Relaxed structures from a DFT study of Sn on Ge's site next to interstitial F in SiGe (F-43m); an ordered alloy

They can include metastable forms, forms that only their symmetry keeps from distorting, and reference structures, such as a clean host or a free molecule. Many lattices were held, and may come from another functional. Learned potentials proposed many of the starting structures, and made any amorphous part.

A supercell with the defect (1 F, 107 Ge, 108 Si and 1 Sn atoms, charge +1), relaxed in r2SCAN:
217
Lattice="-0.0001 0 -16.6403 16.6402 0 0.0001 0 -16.6402 0" pbc="T T T"
Ge 8.297 -13.844 -16.62
Ge 11.095 -11.08 -16.638
Ge 0.012 -5.559 -16.639
Ge 13.9 -2.808 -16.615
Ge 0.015 0.001 -16.638
F 11.646 -15.947 -15.627
Si 6.919 -15.258 -15.259
Si 4.16 -12.477 -15.254
Si 6.932 -9.706 -15.253
Si 9.702 -6.938 -15.253
Si 15.257 -6.934 -15.253
Si 1.387 -4.161 -15.253
Si 12.476 -4.177 -15.257
Si 4.155 -1.39 -15.254
Si 1.394 -15.249 -15.249
Si 9.727 -12.468 -15.247
Si 15.29 -12.441 -15.231
Si 1.39 -9.703 -15.247
Si 12.484 -9.698 -15.248
Si 4.133 -6.959 -15.249
Si 6.852 -4.239 -15.244
Si 9.516 -1.585 -15.176
Si 15.268 -1.37 -15.249
Si 12.775 -14.941 -14.904
Ge 8.308 -16.627 -13.861
Ge 0.024 -13.856 -13.853
Ge 5.545 -13.865 -13.865
Ge 2.781 -11.089 -13.863
Ge 8.322 -11.092 -13.864
Ge 13.881 -11.065 -13.851
Ge 0.008 -8.313 -13.862
Ge 5.548 -8.321 -13.864
Ge 11.094 -8.318 -13.863
Ge 8.318 -5.552 -13.865
Ge 13.87 -5.55 -13.865
Ge 2.775 -5.545 -13.864
Ge 0.003 -2.774 -13.863
Ge 5.542 -2.774 -13.865
Ge 11.106 -2.795 -13.856
Ge 2.776 0 -13.863
Ge 13.986 -16.626 -13.756
Ge 11.117 -13.72 -13.728
Si 4.161 -15.253 -12.479
Si 9.731 -15.247 -12.479
Si 1.402 -12.467 -12.47
Si 6.935 -12.481 -12.482
Si 4.164 -9.704 -12.477
Si 9.707 -9.701 -12.476
Si 15.269 -9.689 -12.469
Si 1.39 -6.927 -12.477
Si 6.932 -6.934 -12.478
Si 12.481 -6.933 -12.478
Si 4.159 -4.159 -12.477
Si 9.709 -4.169 -12.47
Si 15.253 -4.159 -12.481
Si 1.391 -1.385 -12.476
Si 6.929 -1.382 -12.473
Si 12.482 -1.367 -12.479
Si 15.335 -15.224 -12.397
Si 12.516 -12.376 -12.376
Ge 11.099 -16.635 -11.084
Ge 2.78 -13.864 -11.089
Ge 8.323 -13.869 -11.098
Ge 13.886 -13.848 -11.058
Ge 0.007 -11.087 -11.087
Ge 5.55 -11.094 -11.094
Ge 2.776 -8.318 -11.092
Ge 8.316 -8.32 -11.092
Ge 13.872 -8.312 -11.087
Ge 11.093 -5.553 -11.088
Ge 0.002 -5.543 -11.092
Ge 5.546 -5.548 -11.095
Ge 2.774 -2.777 -11.091
Ge 8.323 -2.772 -11.095
Ge 13.866 -2.772 -11.098
Ge 5.543 0 -11.09
Ge 11.087 -11.036 -11.033
Ge 0.044 -0.004 -11.047
Si 6.933 -15.253 -9.71
Si 1.41 -15.245 -9.685
Si 12.486 -15.246 -9.698
Si 4.163 -12.476 -9.706
Si 9.705 -12.478 -9.703
Si 15.271 -12.464 -9.684
Si 1.391 -9.702 -9.702
Si 6.932 -9.707 -9.708
Si 12.49 -9.674 -9.676
Si 4.16 -6.932 -9.707
Si 9.704 -6.935 -9.707
Si 15.257 -6.927 -9.705
Si 1.386 -4.16 -9.707
Si 6.932 -4.161 -9.712
Si 12.479 -4.16 -9.71
Si 4.159 -1.388 -9.708
Si 9.706 -1.386 -9.708
Si 15.254 -1.387 -9.705
Ge 0.011 -13.863 -8.31
Ge 5.547 -13.867 -8.324
Ge 11.094 -13.863 -8.318
Ge 2.776 -11.092 -8.317
Ge 8.316 -11.094 -8.321
Ge 13.872 -11.085 -8.309
Ge 0.002 -8.318 -8.317
Ge 5.545 -8.322 -8.322
Ge 11.09 -8.309 -8.313
Ge 2.772 -5.549 -8.322
Ge 8.316 -5.549 -8.326
Ge 13.868 -5.544 -8.322
Ge -0.001 -2.777 -8.322
Ge 5.545 -2.777 -8.325
Ge 11.093 -2.776 -8.324
Ge 2.779 -0.002 -8.321
Ge 8.318 0 -8.324
Ge 13.871 0.001 -8.318
Si 9.702 -15.252 -6.94
Si 15.258 -15.252 -6.935
Si 4.146 -15.249 -6.949
Si 1.392 -12.475 -6.925
Si 6.929 -12.477 -6.937
Si 12.48 -12.475 -6.935
Si 4.16 -9.706 -6.933
Si 9.702 -9.703 -6.943
Si 15.258 -9.701 -6.925
Si 1.386 -6.933 -6.933
Si 6.931 -6.935 -6.938
Si 12.484 -6.94 -6.942
Si 4.158 -4.162 -6.938
Si 9.703 -4.165 -6.945
Si 15.254 -4.162 -6.936
Si 1.391 -1.389 -6.945
Si 6.926 -1.388 -6.946
Si 12.481 -1.389 -6.94
Ge 8.316 -13.865 -5.554
Ge 13.869 -13.865 -5.552
Ge 11.092 -11.082 -5.56
Ge 8.314 -8.327 -5.552
Ge 5.542 -5.552 -5.552
Ge 11.082 -5.576 -5.576
Ge 2.766 -2.78 -5.553
Ge 8.309 -2.784 -5.562
Ge 13.868 -2.775 -5.553
Ge 0.015 0 -5.562
Ge 5.509 -0.01 -5.585
Ge 11.09 -0.003 -5.559
Ge 2.775 -13.867 -5.543
Ge 0.001 -11.093 -5.542
Ge 5.543 -11.096 -5.547
Ge 2.771 -8.323 -5.548
Ge 13.867 -8.319 -5.542
Ge 16.637 -5.55 -5.548
Si 1.386 -15.254 -4.162
Si 12.476 -15.256 -4.18
Si 6.865 -15.243 -4.226
Si 4.157 -12.478 -4.158
Si 9.701 -12.458 -4.183
Si 15.252 -12.481 -4.159
Si 1.385 -9.707 -4.159
Si 6.928 -9.71 -4.164
Si 12.478 -9.707 -4.162
Si 4.157 -6.936 -4.164
Si 9.701 -6.946 -4.171
Si 15.254 -6.935 -4.159
Si 1.383 -4.164 -4.165
Si 6.926 -4.166 -4.168
Si 12.488 -4.216 -4.216
Si 4.146 -1.39 -4.172
Si 9.694 -1.394 -4.188
Si 15.278 -1.389 -4.184
Ge 11.077 -2.861 -2.859
Ge 8.219 -0.013 -2.873
Ge 13.902 -16.625 -2.819
Ge 5.543 -13.865 -2.772
Ge 16.638 -13.868 -2.772
Ge 11.106 -13.837 -2.817
Ge 2.769 -11.095 -2.773
Ge 8.319 -11.09 -2.775
Ge 13.864 -11.097 -2.774
Ge 5.541 -8.327 -2.779
Ge 11.093 -8.322 -2.777
Ge 16.638 -8.324 -2.773
Ge 2.766 -5.554 -2.779
Ge 8.307 -5.567 -2.788
Ge 13.869 -5.55 -2.771
Ge 0.004 -2.775 -2.775
Ge 5.526 -2.786 -2.789
Ge 2.772 -0.001 -2.778
Si 9.536 -15.134 -1.568
Si 12.618 -1.552 -1.555
Si 4.155 -15.253 -1.39
Si 15.263 -15.261 -1.378
Si 1.385 -12.481 -1.385
Si 6.924 -12.464 -1.386
Si 12.471 -12.472 -1.379
Si 4.153 -9.708 -1.389
Si 9.704 -9.703 -1.39
Si 15.251 -9.708 -1.386
Si 1.388 -6.943 -1.389
Si 6.923 -6.947 -1.391
Si 12.48 -6.938 -1.39
Si 4.146 -4.171 -1.392
Si 9.691 -4.194 -1.398
Si 15.275 -4.175 -1.385
Si 1.391 -1.389 -1.39
Si 6.9 -1.4 -1.402
Sn 10.651 -0.453 -0.474
Ge 2.776 -13.864 0.001
Ge 13.922 -13.811 -0.005
Ge 0.016 -11.078 0.001
Ge 5.539 -11.086 0
Ge 2.765 -8.332 -0.001
Ge 8.316 -8.322 0
Ge 13.871 -8.319 0.001
Ge 5.497 -5.597 -0.011
Ge 11.09 -5.559 -0.003
Ge 8.196 -2.897 -0.023
Ge 2.772 -2.778 -0.001
Ge 5.536 -0.004 -0.004
